Relaxed structures: Pm-3m LaPd3(100) on Fm-3m NaBr(100)

1 cell of LaPd3(100) on 1 of NaBr(100), with [001] along [011]; the film is strained by −0.4% and −0.4% in the plane and +0.5% along its normal. The learned potential PET-MAD placed the film on the substrate, for up to three pairs of terminations. DFT then relaxed up to 6 Å on each side of the interface, with the rest of the substrate held and the rest of the film rigid, and the same atoms of each slab alone.

The interface (7 Br, 3 La, 7 Na and 9 Pd atoms), relaxed in r2SCAN+rVV10:
26
Lattice="4.165 0 0 0 4.165 0 0 0 44.8" pbc="T T F"
Br 2.084 2.077 6.756
Na 0.003 4.162 6.886
Na 2.091 2.085 9.747
Br 0 4.162 9.784
Na 0 0 12.717
Br 2.083 2.083 12.717
Br 0 0 15.662
Na 2.083 2.083 15.662
Na 0 0 18.607
Br 2.083 2.083 18.607
Na 2.083 2.076 21.507
Br 0.001 4.159 21.593
Br 2.085 2.074 24.428
Na 0.002 4.156 24.667
La 2.086 2.069 27.533
Pd 0.003 4.151 27.958
Pd 0.003 2.068 29.776
Pd 2.085 4.15 29.776
La 2.085 2.067 31.86
Pd 0.003 4.149 31.858
Pd 0.003 2.066 33.918
Pd 2.086 4.149 33.918
Pd 0.001 4.148 35.987
La 2.086 2.066 36.086
Pd 0 2.063 38.019
Pd 2.082 4.147 38.019

The strained slab of Pm-3m LaPd3(100) alone (3 La and 9 Pd atoms), relaxed in r2SCAN+rVV10:
12
Lattice="4.165 0 0 0 4.165 0 0 0 24" pbc="T T F"
La 2.089 2.057 6.803
Pd 0.007 4.138 7.201
Pd 0.007 2.055 9.001
Pd 2.09 4.138 9.001
La 2.09 2.056 11.105
Pd 0.008 4.138 11.093
Pd 0.008 2.056 13.158
Pd 2.091 4.139 13.157
Pd 0.006 4.138 15.226
La 2.091 2.056 15.326
Pd 0.005 2.053 17.258
Pd 2.087 4.137 17.258

The interface (7 Br, 3 La, 7 Na and 9 Pd atoms), relaxed in r2SCAN+rVV10:
26
Lattice="4.165 0 0 0 4.165 0 0 0 44.8" pbc="T T F"
Br 2.084 2.077 6.988
Na 0.003 4.162 7.117
Na 2.091 2.085 9.979
Br 0 4.162 10.016
Na 0 0 12.949
Br 2.083 2.083 12.949
Br 0 0 15.894
Na 2.083 2.083 15.894
Na 0 0 18.839
Br 2.083 2.083 18.839
Br 4.163 0.004 21.778
Na 2.081 2.087 21.771
Br 2.068 2.082 24.738
Na 4.139 4.154 24.683
Pd 3.215 1.172 27.306
Pd 1.142 3.247 27.31
La 1.204 1.238 29.299
Pd 3.294 3.327 29.367
Pd 3.281 1.233 31.432
Pd 1.2 3.314 31.432
La 1.194 1.229 33.488
Pd 3.278 3.312 33.502
Pd 3.282 1.227 35.627
Pd 1.201 3.311 35.626
Pd 3.281 3.308 37.46
La 1.197 1.232 37.844

The strained slab of Pm-3m LaPd3(100) alone (3 La and 9 Pd atoms), relaxed in r2SCAN+rVV10:
12
Lattice="4.165 0 0 0 4.165 0 0 0 24" pbc="T T F"
Pd 3.273 1.232 6.744
Pd 1.191 3.314 6.744
La 1.191 1.232 8.7
Pd 3.274 3.315 8.788
Pd 3.274 1.232 10.853
Pd 1.192 3.315 10.853
La 1.192 1.233 12.903
Pd 3.276 3.316 12.917
Pd 3.28 1.231 15.042
Pd 1.198 3.315 15.041
Pd 3.278 3.313 16.875
La 1.195 1.236 17.259
